Relaxed surfaces of CdMgO2 (R-3m)

Miller indices refer to the conventional cell with roughly a = 3.2 Å, c = 15.2 Å. A slab's termination, or an adsorbate's site, needn't be the most stable one. Unless it was free, the lattice is the bulk crystal's, which may come from another functional.

A (10-14) slab (7 Cd, 7 Mg and 14 O atoms), relaxed in r2SCAN:
28
Lattice="3.1389 0 0 0 6.3704 0 0 0 27.9796" pbc="T T F"
Cd 1.569 1.7 7.207
O 0 3.444 7.209
O 0 0.006 7.344
Mg 1.569 4.926 7.395
O 1.569 5.017 9.442
Mg 0 0.112 9.519
Cd 0 3.252 9.515
O 1.569 1.545 9.599
O 0 0.185 11.664
Mg 1.569 1.638 11.753
O 0 3.097 11.842
Cd 1.569 4.824 11.754
O 1.569 1.729 13.897
Cd 0 0 13.99
Mg 0 3.185 13.99
O 1.569 4.641 14.082
O 0 3.274 16.137
Cd 1.569 1.546 16.225
Mg 1.569 4.733 16.226
O 0 6.185 16.316
O 1.569 4.825 18.38
O 1.569 1.353 18.538
Cd 0 3.118 18.465
Mg 0 6.259 18.461
Mg 1.569 1.445 20.585
O 0 6.364 20.636
O 0 2.927 20.77
Cd 1.569 4.67 20.773
